Relaxed structures from a DFT study of N at the Σ9 (114)[1-10] symmetric tilt grain boundary in fcc Ir

They can include metastable forms and reference structures, such as a clean host or a free molecule. Learned potentials proposed many of the starting structures, and made any amorphous part.

A periodic cell (200 Ir and 1 N atoms), relaxed in r2SCAN with the first 36 atoms held:
201
Lattice="10.8752 0 0 5.4376 11.5349 0 0 0 23.2829" pbc="T T T"
Ir 4.758 9.458 0.509
Ir 7.477 9.458 0.509
Ir 10.196 9.458 0.509
Ir 12.914 9.458 0.509
Ir 3.399 4.571 0.567
Ir 6.117 4.571 0.567
Ir 8.836 4.571 0.567
Ir 11.555 4.571 0.567
Ir 0.68 0.226 0.78
Ir 3.399 0.226 0.78
Ir 6.117 0.226 0.78
Ir 8.836 0.226 0.78
Ir 6.117 7.232 1.702
Ir 8.836 7.232 1.702
Ir 11.555 7.232 1.702
Ir 14.274 7.232 1.702
Ir 2.039 2.496 1.785
Ir 4.758 2.496 1.785
Ir 7.477 2.496 1.785
Ir 10.196 2.496 1.785
Ir 4.758 4.405 21.476
Ir 7.477 4.405 21.476
Ir 10.196 4.405 21.476
Ir 12.914 4.405 21.476
Ir 6.117 8.802 21.663
Ir 8.836 8.802 21.663
Ir 11.555 8.802 21.663
Ir 14.274 8.802 21.663
Ir 2.039 1.825 22.407
Ir 4.758 1.825 22.407
Ir 7.477 1.825 22.407
Ir 10.196 1.825 22.407
Ir 4.758 6.691 22.827
Ir 7.477 6.691 22.827
Ir 10.196 6.691 22.827
Ir 12.914 6.691 22.827
Ir 6.12 9.701 2.716
Ir 8.836 9.701 2.716
Ir 11.555 9.701 2.716
Ir 14.276 9.701 2.716
Ir 4.761 5.195 2.878
Ir 7.478 5.19 2.873
Ir 10.194 5.195 2.877
Ir 12.915 5.196 2.876
Ir 0.679 0.727 3.382
Ir 3.398 0.728 3.382
Ir 6.117 0.726 3.38
Ir 8.835 0.726 3.38
Ir 12.915 7.776 3.95
Ir 4.762 7.777 3.954
Ir 7.478 7.777 3.955
Ir 10.193 7.777 3.954
Ir 3.399 3.283 4.173
Ir 6.118 3.28 4.178
Ir 8.838 3.28 4.178
Ir 11.557 3.283 4.173
Ir 7.478 10.393 4.879
Ir 10.194 10.397 4.876
Ir 12.915 10.396 4.876
Ir 15.637 10.397 4.876
Ir 3.403 5.847 5.188
Ir 6.122 5.849 5.195
Ir 8.833 5.849 5.195
Ir 11.551 5.847 5.188
Ir 2.041 1.379 5.616
Ir 4.758 1.384 5.614
Ir 7.479 1.385 5.611
Ir 10.2 1.383 5.615
Ir 6.121 8.457 6.2
Ir 8.835 8.457 6.2
Ir 11.55 8.459 6.191
Ir 14.281 8.459 6.191
Ir 2.039 3.902 6.454
Ir 4.759 3.907 6.456
Ir 7.477 3.909 6.456
Ir 10.194 3.907 6.456
Ir 6.123 10.992 7.128
Ir 8.833 10.992 7.128
Ir 11.549 10.993 7.122
Ir 14.283 10.993 7.121
Ir 12.916 6.519 7.421
Ir 4.764 6.538 7.472
Ir 7.478 6.535 7.485
Ir 10.192 6.538 7.471
Ir 3.395 1.982 7.889
Ir 6.115 1.972 7.895
Ir 8.839 1.972 7.895
Ir 11.559 1.982 7.889
Ir 12.915 9.105 8.404
Ir 4.785 9.081 8.483
Ir 7.477 9.057 8.517
Ir 10.17 9.08 8.483
Ir 3.398 4.62 8.642
Ir 6.119 4.596 8.633
Ir 8.834 4.596 8.634
Ir 11.556 4.62 8.641
Ir 2.042 0.118 9.434
Ir 4.767 0.12 9.428
Ir 7.48 0.136 9.395
Ir 10.193 0.121 9.428
Ir 3.425 7.11 9.757
Ir 6.109 7.143 9.844
Ir 8.846 7.142 9.844
Ir 11.531 7.109 9.758
Ir 2.04 2.746 10.007
Ir 4.76 2.748 10.011
Ir 7.477 2.748 10.014
Ir 10.195 2.749 10.012
Ir 6.113 9.741 10.753
Ir 8.846 9.741 10.753
Ir 11.533 9.703 10.776
Ir 14.301 9.702 10.778
N 12.916 8.095 10.925
Ir 3.402 4.823 11.204
Ir 6.12 4.843 11.189
Ir 8.836 4.844 11.189
Ir 11.554 4.822 11.204
Ir 6.119 2.097 12.146
Ir 8.835 2.095 12.146
Ir 3.397 2.126 12.155
Ir 11.558 2.128 12.156
Ir 4.782 6.932 12.249
Ir 7.478 6.974 12.206
Ir 10.174 6.933 12.251
Ir 12.915 6.887 12.441
Ir 7.479 11.323 12.427
Ir 10.2 11.332 12.418
Ir 15.633 11.332 12.419
Ir 12.916 11.327 12.455
Ir 2.041 4.288 13.368
Ir 4.767 4.298 13.357
Ir 7.478 4.299 13.353
Ir 10.189 4.298 13.357
Ir 8.836 9.049 13.415
Ir 6.119 9.051 13.415
Ir 11.538 9.042 13.482
Ir 14.293 9.04 13.485
Ir 2.039 1.798 14.363
Ir 4.756 1.821 14.361
Ir 7.477 1.824 14.358
Ir 10.198 1.821 14.361
Ir 6.125 6.339 14.545
Ir 8.83 6.339 14.545
Ir 3.417 6.308 14.592
Ir 11.538 6.308 14.591
Ir 7.478 10.802 15.036
Ir 10.193 10.81 15.032
Ir 12.916 10.813 15.044
Ir 15.639 10.809 15.032
Ir 3.401 3.743 15.613
Ir 6.121 3.748 15.609
Ir 8.833 3.748 15.609
Ir 11.554 3.744 15.613
Ir 4.761 8.257 15.837
Ir 7.477 8.262 15.831
Ir 10.194 8.258 15.837
Ir 12.914 8.26 15.836
Ir 0.679 1.148 16.542
Ir 3.399 1.148 16.542
Ir 6.117 1.153 16.539
Ir 8.837 1.153 16.539
Ir 4.766 5.675 16.867
Ir 7.478 5.68 16.854
Ir 10.189 5.675 16.867
Ir 12.915 5.672 16.874
Ir 6.119 10.158 17.272
Ir 8.836 10.158 17.272
Ir 11.554 10.164 17.273
Ir 14.276 10.164 17.273
Ir 2.039 3.085 17.862
Ir 4.759 3.086 17.86
Ir 7.477 3.086 17.862
Ir 10.195 3.086 17.86
Ir 6.118 7.629 18.108
Ir 8.835 7.629 18.108
Ir 11.554 7.632 18.109
Ir 14.275 7.632 18.108
Ir 2.04 0.558 18.786
Ir 4.759 0.556 18.786
Ir 7.477 0.558 18.785
Ir 10.195 0.556 18.786
Ir 3.401 5.008 19.14
Ir 6.12 5.004 19.148
Ir 8.833 5.004 19.148
Ir 11.553 5.008 19.14
Ir 4.759 9.573 19.548
Ir 7.477 9.573 19.547
Ir 10.195 9.573 19.548
Ir 12.915 9.575 19.546
Ir 3.398 2.486 20.165
Ir 6.116 2.484 20.165
Ir 8.835 2.484 20.165
Ir 11.554 2.486 20.165
Ir 7.476 6.95 20.285
Ir 4.758 6.952 20.282
Ir 10.195 6.952 20.283
Ir 12.914 6.952 20.281
Ir 6.117 11.435 21.085
Ir 8.836 11.434 21.085
Ir 11.556 11.433 21.087
Ir 14.273 11.434 21.087

A periodic cell (200 Ir and 1 N atoms), relaxed in r2SCAN with the first 36 atoms held:
201
Lattice="10.8752 0 0 5.4376 11.5349 0 0 0 23.2829" pbc="T T T"
Ir 4.758 9.458 0.509
Ir 7.477 9.458 0.509
Ir 10.196 9.458 0.509
Ir 12.914 9.458 0.509
Ir 3.399 4.571 0.567
Ir 6.117 4.571 0.567
Ir 8.836 4.571 0.567
Ir 11.555 4.571 0.567
Ir 0.68 0.226 0.78
Ir 3.399 0.226 0.78
Ir 6.117 0.226 0.78
Ir 8.836 0.226 0.78
Ir 6.117 7.232 1.702
Ir 8.836 7.232 1.702
Ir 11.555 7.232 1.702
Ir 14.274 7.232 1.702
Ir 2.039 2.496 1.785
Ir 4.758 2.496 1.785
Ir 7.477 2.496 1.785
Ir 10.196 2.496 1.785
Ir 4.758 4.405 21.476
Ir 7.477 4.405 21.476
Ir 10.196 4.405 21.476
Ir 12.914 4.405 21.476
Ir 6.117 8.802 21.663
Ir 8.836 8.802 21.663
Ir 11.555 8.802 21.663
Ir 14.274 8.802 21.663
Ir 2.039 1.825 22.407
Ir 4.758 1.825 22.407
Ir 7.477 1.825 22.407
Ir 10.196 1.825 22.407
Ir 4.758 6.691 22.827
Ir 7.477 6.691 22.827
Ir 10.196 6.691 22.827
Ir 12.914 6.691 22.827
Ir 6.118 9.697 2.722
Ir 8.834 9.693 2.722
Ir 11.556 9.694 2.721
Ir 14.277 9.693 2.722
Ir 4.759 5.185 2.876
Ir 7.477 5.185 2.876
Ir 10.198 5.183 2.87
Ir 12.914 5.183 2.87
Ir 0.679 0.719 3.383
Ir 3.396 0.714 3.385
Ir 6.117 0.715 3.386
Ir 8.838 0.714 3.385
Ir 4.759 7.772 3.961
Ir 7.477 7.772 3.96
Ir 10.192 7.768 3.962
Ir 12.919 7.768 3.962
Ir 3.398 3.268 4.174
Ir 6.119 3.266 4.176
Ir 8.839 3.268 4.175
Ir 11.556 3.27 4.178
Ir 7.477 10.387 4.893
Ir 10.199 10.377 4.882
Ir 12.912 10.376 4.881
Ir 15.634 10.387 4.893
Ir 3.401 5.834 5.187
Ir 6.118 5.833 5.189
Ir 8.835 5.834 5.187
Ir 11.556 5.837 5.19
Ir 2.039 1.37 5.623
Ir 4.76 1.358 5.619
Ir 7.477 1.358 5.62
Ir 10.199 1.371 5.622
Ir 11.556 8.446 6.203
Ir 6.119 8.453 6.207
Ir 8.832 8.454 6.211
Ir 14.28 8.454 6.212
Ir 2.038 3.895 6.454
Ir 4.754 3.879 6.451
Ir 7.481 3.879 6.451
Ir 10.197 3.895 6.454
Ir 6.119 10.97 7.145
Ir 11.556 10.957 7.137
Ir 8.825 10.971 7.159
Ir 14.288 10.971 7.159
Ir 4.764 6.512 7.458
Ir 7.474 6.512 7.458
Ir 10.193 6.525 7.461
Ir 12.919 6.526 7.462
Ir 6.118 1.919 7.908
Ir 3.41 1.961 7.887
Ir 8.826 1.96 7.886
Ir 11.556 1.978 7.907
Ir 10.193 9.044 8.512
Ir 12.918 9.043 8.512
Ir 4.772 9.051 8.541
Ir 7.464 9.052 8.542
Ir 3.406 4.596 8.624
Ir 6.118 4.552 8.614
Ir 8.83 4.595 8.624
Ir 11.555 4.604 8.624
Ir 2.053 0.141 9.456
Ir 4.75 0.074 9.458
Ir 7.492 0.074 9.458
Ir 10.19 0.141 9.455
Ir 6.118 6.992 9.724
Ir 3.388 7.098 9.786
Ir 8.849 7.098 9.785
Ir 11.556 7.113 9.807
Ir 4.761 2.74 10.011
Ir 7.475 2.739 10.011
Ir 2.076 2.797 10.005
Ir 10.16 2.797 10.005
Ir 8.864 9.621 10.782
Ir 14.252 9.623 10.781
Ir 11.558 9.691 10.773
Ir 6.119 9.204 10.984
N 0.681 0.432 11.095
Ir 6.119 4.83 11.191
Ir 3.406 4.868 11.192
Ir 8.831 4.869 11.192
Ir 11.556 4.874 11.185
Ir 6.118 2.05 12.144
Ir 11.555 2.145 12.123
Ir 3.42 2.13 12.159
Ir 8.816 2.128 12.158
Ir 10.194 7.01 12.183
Ir 12.918 7.011 12.182
Ir 4.77 7.062 12.153
Ir 7.468 7.065 12.152
Ir 7.499 11.218 12.413
Ir 15.616 11.219 12.416
Ir 10.181 11.301 12.402
Ir 12.934 11.301 12.403
Ir 2.043 4.31 13.342
Ir 4.76 4.298 13.345
Ir 7.477 4.297 13.345
Ir 10.193 4.309 13.341
Ir 8.847 9.047 13.492
Ir 11.556 9.04 13.469
Ir 14.266 9.047 13.491
Ir 6.118 8.971 13.633
Ir 2.039 1.837 14.361
Ir 4.76 1.829 14.361
Ir 7.474 1.829 14.361
Ir 10.196 1.836 14.361
Ir 6.118 6.335 14.513
Ir 3.404 6.364 14.497
Ir 8.832 6.364 14.497
Ir 11.556 6.359 14.501
Ir 7.48 10.829 15.037
Ir 10.198 10.828 15.035
Ir 12.913 10.827 15.036
Ir 15.632 10.828 15.038
Ir 3.399 3.763 15.6
Ir 6.118 3.762 15.601
Ir 8.836 3.764 15.6
Ir 11.555 3.764 15.596
Ir 10.195 8.264 15.828
Ir 12.915 8.264 15.828
Ir 4.753 8.258 15.855
Ir 7.483 8.259 15.855
Ir 0.68 1.159 16.538
Ir 3.398 1.166 16.534
Ir 6.118 1.157 16.542
Ir 8.838 1.166 16.534
Ir 4.757 5.693 16.836
Ir 7.479 5.693 16.836
Ir 10.196 5.694 16.828
Ir 12.915 5.694 16.828
Ir 6.118 10.17 17.283
Ir 8.835 10.173 17.275
Ir 11.556 10.166 17.27
Ir 14.275 10.173 17.274
Ir 2.04 3.096 17.856
Ir 4.76 3.097 17.855
Ir 7.476 3.098 17.855
Ir 10.196 3.096 17.855
Ir 6.117 7.637 18.113
Ir 8.842 7.635 18.113
Ir 11.555 7.635 18.103
Ir 14.268 7.635 18.113
Ir 2.04 0.565 18.783
Ir 4.757 0.564 18.782
Ir 7.478 0.564 18.782
Ir 10.195 0.565 18.783
Ir 3.399 5.021 19.121
Ir 6.117 5.019 19.129
Ir 8.836 5.022 19.122
Ir 11.555 5.02 19.12
Ir 4.755 9.579 19.548
Ir 7.48 9.578 19.549
Ir 10.197 9.577 19.545
Ir 12.914 9.578 19.546
Ir 3.397 2.492 20.16
Ir 6.117 2.491 20.163
Ir 8.835 2.493 20.161
Ir 11.554 2.491 20.161
Ir 10.199 6.948 20.287
Ir 12.911 6.947 20.287
Ir 4.756 6.952 20.284
Ir 7.478 6.952 20.283
Ir 6.118 11.438 21.085
Ir 8.837 11.437 21.083
Ir 11.555 11.437 21.086
Ir 14.274 11.437 21.083

A periodic cell (199 Ir and 1 N atoms), relaxed in r2SCAN with the first 36 atoms held:
200
Lattice="10.8752 0 0 5.4376 11.5349 0 0 0 23.2829" pbc="T T T"
Ir 4.758 9.458 0.509
Ir 7.477 9.458 0.509
Ir 10.196 9.458 0.509
Ir 12.914 9.458 0.509
Ir 3.399 4.571 0.567
Ir 6.117 4.571 0.567
Ir 8.836 4.571 0.567
Ir 11.555 4.571 0.567
Ir 0.68 0.226 0.78
Ir 3.399 0.226 0.78
Ir 6.117 0.226 0.78
Ir 8.836 0.226 0.78
Ir 6.117 7.232 1.702
Ir 8.836 7.232 1.702
Ir 11.555 7.232 1.702
Ir 14.274 7.232 1.702
Ir 2.039 2.496 1.785
Ir 4.758 2.496 1.785
Ir 7.477 2.496 1.785
Ir 10.196 2.496 1.785
Ir 4.758 4.405 21.476
Ir 7.477 4.405 21.476
Ir 10.196 4.405 21.476
Ir 12.914 4.405 21.476
Ir 6.117 8.802 21.663
Ir 8.836 8.802 21.663
Ir 11.555 8.802 21.663
Ir 14.274 8.802 21.663
Ir 2.039 1.825 22.407
Ir 4.758 1.825 22.407
Ir 7.477 1.825 22.407
Ir 10.196 1.825 22.407
Ir 4.758 6.691 22.827
Ir 7.477 6.691 22.827
Ir 10.196 6.691 22.827
Ir 12.914 6.691 22.827
Ir 6.118 9.701 2.715
Ir 8.838 9.701 2.717
Ir 11.556 9.701 2.717
Ir 14.274 9.701 2.717
Ir 4.754 5.202 2.891
Ir 7.483 5.203 2.891
Ir 10.196 5.197 2.881
Ir 12.916 5.196 2.88
Ir 0.679 0.723 3.384
Ir 3.397 0.722 3.38
Ir 6.117 0.725 3.379
Ir 8.836 0.722 3.38
Ir 4.758 7.78 3.955
Ir 7.478 7.78 3.955
Ir 10.198 7.777 3.96
Ir 12.912 7.776 3.96
Ir 3.399 3.276 4.17
Ir 6.119 3.282 4.178
Ir 8.838 3.276 4.171
Ir 11.556 3.28 4.175
Ir 7.477 10.386 4.879
Ir 10.2 10.386 4.886
Ir 12.912 10.386 4.886
Ir 15.634 10.386 4.88
Ir 3.4 5.856 5.202
Ir 6.118 5.856 5.202
Ir 8.836 5.856 5.202
Ir 11.555 5.85 5.209
Ir 2.046 1.367 5.619
Ir 4.762 1.382 5.607
Ir 7.476 1.382 5.608
Ir 10.192 1.367 5.619
Ir 11.556 8.445 6.223
Ir 6.118 8.453 6.205
Ir 8.836 8.453 6.201
Ir 14.276 8.453 6.2
Ir 2.034 3.908 6.45
Ir 4.753 3.916 6.453
Ir 7.482 3.916 6.453
Ir 10.2 3.908 6.45
Ir 6.119 10.996 7.123
Ir 8.835 10.993 7.123
Ir 11.557 10.984 7.134
Ir 14.279 10.993 7.123
Ir 4.754 6.541 7.492
Ir 7.483 6.542 7.492
Ir 10.21 6.543 7.517
Ir 12.901 6.544 7.518
Ir 3.394 1.995 7.87
Ir 6.118 1.975 7.881
Ir 8.841 1.994 7.87
Ir 11.555 1.977 7.888
Ir 10.201 9.035 8.497
Ir 12.911 9.035 8.496
Ir 4.756 9.06 8.501
Ir 7.481 9.06 8.5
Ir 3.388 4.607 8.63
Ir 6.118 4.597 8.629
Ir 8.847 4.608 8.63
Ir 11.555 4.613 8.637
Ir 2.049 0.117 9.415
Ir 4.76 0.144 9.402
Ir 7.48 0.144 9.403
Ir 10.192 0.117 9.415
Ir 3.417 7.16 9.84
Ir 8.821 7.16 9.841
Ir 6.119 7.16 9.855
Ir 2.045 2.739 10.004
Ir 4.761 2.748 10.004
Ir 7.474 2.747 10.004
Ir 10.191 2.739 10.005
Ir 11.557 9.782 10.648
Ir 6.12 9.752 10.745
Ir 8.848 9.753 10.724
Ir 14.266 9.752 10.724
Ir 3.391 4.847 11.176
Ir 6.119 4.839 11.179
Ir 8.846 4.847 11.176
Ir 11.556 4.8 11.171
N 11.558 8.177 11.75
Ir 6.118 2.091 12.14
Ir 11.556 2.124 12.135
Ir 3.403 2.118 12.15
Ir 8.833 2.12 12.15
Ir 4.757 6.944 12.224
Ir 7.48 6.943 12.227
Ir 10.146 6.897 12.216
Ir 12.968 6.896 12.216
Ir 7.479 11.336 12.406
Ir 10.188 11.34 12.403
Ir 12.927 11.341 12.403
Ir 15.635 11.336 12.407
Ir 2.04 4.296 13.348
Ir 4.758 4.3 13.346
Ir 7.479 4.3 13.346
Ir 10.197 4.295 13.348
Ir 6.118 9.028 13.407
Ir 8.809 9.103 13.377
Ir 14.302 9.103 13.377
Ir 11.555 8.981 13.593
Ir 2.037 1.822 14.356
Ir 4.76 1.823 14.357
Ir 7.475 1.823 14.357
Ir 10.197 1.821 14.356
Ir 6.118 6.345 14.535
Ir 3.404 6.329 14.55
Ir 8.833 6.33 14.55
Ir 11.556 6.289 14.594
Ir 7.478 10.808 15.023
Ir 10.197 10.801 15.019
Ir 12.914 10.801 15.019
Ir 15.635 10.808 15.022
Ir 3.401 3.747 15.606
Ir 8.834 3.747 15.606
Ir 11.555 3.746 15.606
Ir 6.118 3.751 15.599
Ir 10.19 8.246 15.848
Ir 12.921 8.247 15.848
Ir 4.757 8.261 15.826
Ir 7.478 8.261 15.826
Ir 0.68 1.14 16.53
Ir 6.118 1.146 16.533
Ir 3.398 1.151 16.532
Ir 8.837 1.151 16.533
Ir 4.759 5.681 16.844
Ir 7.477 5.681 16.844
Ir 10.191 5.672 16.865
Ir 12.92 5.672 16.865
Ir 6.118 10.156 17.265
Ir 8.835 10.161 17.266
Ir 11.555 10.164 17.274
Ir 14.276 10.162 17.266
Ir 2.038 3.084 17.857
Ir 4.759 3.084 17.854
Ir 7.476 3.084 17.854
Ir 10.197 3.083 17.857
Ir 6.117 7.628 18.104
Ir 8.834 7.632 18.106
Ir 11.555 7.629 18.11
Ir 14.275 7.631 18.106
Ir 2.039 0.556 18.78
Ir 4.757 0.558 18.78
Ir 7.478 0.558 18.78
Ir 10.196 0.556 18.78
Ir 3.401 5.01 19.133
Ir 6.117 5.007 19.133
Ir 8.834 5.009 19.132
Ir 11.555 5.002 19.144
Ir 4.758 9.571 19.543
Ir 7.477 9.571 19.543
Ir 10.195 9.575 19.546
Ir 12.915 9.575 19.546
Ir 3.397 2.486 20.16
Ir 6.116 2.488 20.161
Ir 8.835 2.486 20.161
Ir 11.554 2.484 20.163
Ir 4.761 6.947 20.283
Ir 7.473 6.946 20.284
Ir 10.193 6.952 20.28
Ir 12.916 6.952 20.28
Ir 6.117 11.434 21.084
Ir 8.836 11.435 21.081
Ir 11.555 11.435 21.082
Ir 14.274 11.435 21.081

A slab (200 Ir and 1 N atoms), relaxed in r2SCAN with the first 36 atoms held:
201
Lattice="10.8752 0 0 5.4376 11.5349 0 0 0 35.73" pbc="T T F"
Ir 2.04 4.224 15.573
Ir 4.759 4.224 15.573
Ir 7.477 4.224 15.573
Ir 10.196 4.224 15.573
Ir 6.118 8.422 16.151
Ir 8.837 8.422 16.151
Ir 11.555 8.422 16.151
Ir 14.274 8.422 16.151
Ir 2.04 1.862 16.715
Ir 4.759 1.862 16.715
Ir 7.477 1.862 16.715
Ir 10.196 1.862 16.715
Ir 4.759 6.303 17.214
Ir 7.477 6.303 17.214
Ir 10.196 6.303 17.214
Ir 12.915 6.303 17.214
Ir 4.759 9.906 17.844
Ir 7.477 9.906 17.844
Ir 10.196 9.906 17.844
Ir 12.915 9.906 17.844
Ir 3.399 4.138 17.882
Ir 6.118 4.138 17.882
Ir 8.837 4.138 17.882
Ir 11.555 4.138 17.882
Ir 0.68 0.536 18.513
Ir 3.399 0.536 18.513
Ir 6.118 0.536 18.513
Ir 8.837 0.536 18.513
Ir 6.118 7.629 19.012
Ir 8.837 7.629 19.012
Ir 11.555 7.629 19.012
Ir 14.274 7.629 19.012
Ir 2.04 2.655 19.575
Ir 4.759 2.655 19.575
Ir 7.477 2.655 19.575
Ir 10.196 2.655 19.575
Ir 3.401 1.843 6.502
Ir 6.12 1.843 6.502
Ir 8.838 1.843 6.502
Ir 11.557 1.843 6.502
Ir 7.48 11.048 7.017
Ir 10.198 11.048 7.018
Ir 12.917 11.048 7.017
Ir 15.636 11.048 7.018
Ir 2.041 4.012 7.61
Ir 4.76 4.012 7.61
Ir 7.479 4.012 7.61
Ir 10.198 4.012 7.61
Ir 6.119 8.863 7.999
Ir 8.838 8.863 7.999
Ir 11.557 8.863 7.999
Ir 14.276 8.863 7.999
Ir 2.04 1.548 8.664
Ir 4.759 1.548 8.664
Ir 7.478 1.548 8.664
Ir 10.197 1.548 8.664
Ir 3.401 6.061 8.781
Ir 6.12 6.061 8.782
Ir 8.839 6.061 8.781
Ir 11.558 6.061 8.782
Ir 7.479 10.556 9.518
Ir 10.198 10.557 9.518
Ir 12.917 10.557 9.518
Ir 15.635 10.557 9.518
Ir 3.4 3.508 9.86
Ir 6.119 3.508 9.86
Ir 8.838 3.508 9.86
Ir 11.556 3.508 9.86
Ir 4.759 7.959 10.164
Ir 7.478 7.959 10.164
Ir 10.196 7.959 10.164
Ir 12.915 7.959 10.164
Ir 0.681 0.903 10.876
Ir 3.4 0.903 10.876
Ir 6.119 0.903 10.876
Ir 8.838 0.903 10.876
Ir 4.759 5.463 11.095
Ir 7.478 5.463 11.095
Ir 10.197 5.463 11.095
Ir 12.915 5.463 11.095
Ir 6.119 9.916 11.724
Ir 8.837 9.915 11.724
Ir 11.556 9.915 11.724
Ir 14.275 9.915 11.724
Ir 2.041 2.856 12.11
Ir 4.759 2.856 12.11
Ir 7.478 2.856 12.11
Ir 10.197 2.856 12.11
Ir 6.119 7.391 12.469
Ir 8.837 7.391 12.469
Ir 11.556 7.391 12.469
Ir 14.275 7.391 12.47
Ir 2.041 0.29 13.169
Ir 4.76 0.29 13.169
Ir 7.478 0.29 13.169
Ir 10.197 0.29 13.169
Ir 3.399 4.801 13.34
Ir 6.118 4.801 13.34
Ir 8.837 4.801 13.34
Ir 11.556 4.801 13.34
Ir 4.759 9.324 14.006
Ir 7.478 9.324 14.006
Ir 10.197 9.324 14.006
Ir 12.915 9.324 14.006
Ir 3.4 2.228 14.402
Ir 6.119 2.228 14.402
Ir 8.837 2.228 14.402
Ir 11.556 2.228 14.402
Ir 4.759 6.699 14.642
Ir 7.478 6.699 14.642
Ir 10.196 6.699 14.642
Ir 12.915 6.699 14.642
Ir 6.117 11.208 15.568
Ir 8.836 11.209 15.568
Ir 11.555 11.207 15.567
Ir 14.274 11.209 15.568
Ir 4.761 5.445 20.166
Ir 7.474 5.444 20.165
Ir 10.194 5.44 20.16
Ir 12.916 5.44 20.16
Ir 6.118 9.987 20.155
Ir 8.837 9.987 20.155
Ir 11.555 9.987 20.154
Ir 14.274 9.987 20.155
Ir 0.68 0.928 21.083
Ir 3.399 0.929 21.083
Ir 6.118 0.93 21.084
Ir 8.837 0.929 21.083
Ir 4.755 7.994 21.327
Ir 7.481 7.994 21.328
Ir 10.197 7.994 21.326
Ir 12.915 7.994 21.326
Ir 3.401 3.555 21.719
Ir 6.119 3.556 21.721
Ir 8.836 3.555 21.72
Ir 11.556 3.556 21.716
Ir 7.478 10.567 22.389
Ir 10.196 10.565 22.389
Ir 12.915 10.565 22.389
Ir 15.633 10.567 22.389
Ir 3.395 6.056 22.564
Ir 6.119 6.057 22.557
Ir 8.842 6.056 22.564
Ir 11.556 6.058 22.557
Ir 2.041 1.621 23.255
Ir 4.761 1.619 23.253
Ir 7.476 1.619 23.253
Ir 10.197 1.621 23.255
Ir 6.118 8.624 23.624
Ir 8.836 8.623 23.623
Ir 11.556 8.622 23.621
Ir 14.275 8.624 23.622
Ir 2.042 4.149 23.995
Ir 4.758 4.145 24.003
Ir 7.478 4.145 24.003
Ir 10.195 4.149 23.995
Ir 6.118 11.225 24.632
Ir 8.842 11.227 24.637
Ir 11.555 11.225 24.633
Ir 14.269 11.228 24.637
Ir 4.763 6.663 24.852
Ir 7.474 6.663 24.852
Ir 10.194 6.67 24.854
Ir 12.919 6.67 24.854
Ir 11.556 2.203 25.542
Ir 3.399 2.192 25.552
Ir 6.119 2.196 25.552
Ir 8.837 2.193 25.551
Ir 4.758 9.264 25.859
Ir 7.479 9.264 25.859
Ir 10.208 9.272 25.892
Ir 12.905 9.273 25.893
Ir 3.401 4.781 26.21
Ir 6.119 4.788 26.209
Ir 8.837 4.781 26.21
Ir 11.557 4.779 26.189
Ir 2.037 0.311 26.94
Ir 10.203 0.311 26.941
Ir 4.757 0.31 26.957
Ir 7.483 0.31 26.957
Ir 6.118 7.312 27.066
Ir 8.861 7.317 27.081
Ir 11.556 7.275 27.053
Ir 14.25 7.317 27.08
Ir 2.043 3.088 27.731
Ir 4.764 3.081 27.72
Ir 7.474 3.081 27.72
Ir 10.195 3.089 27.731
Ir 6.119 9.788 28.11
Ir 8.772 9.814 28.097
Ir 14.342 9.813 28.097
Ir 11.556 9.882 28.17
Ir 11.558 5.202 28.684
Ir 3.403 5.257 28.72
Ir 6.119 5.261 28.711
Ir 8.837 5.258 28.719
Ir 4.764 7.586 29.23
Ir 7.473 7.586 29.23
Ir 10.127 7.633 29.285
Ir 12.986 7.633 29.285
N 11.557 8.829 29.807
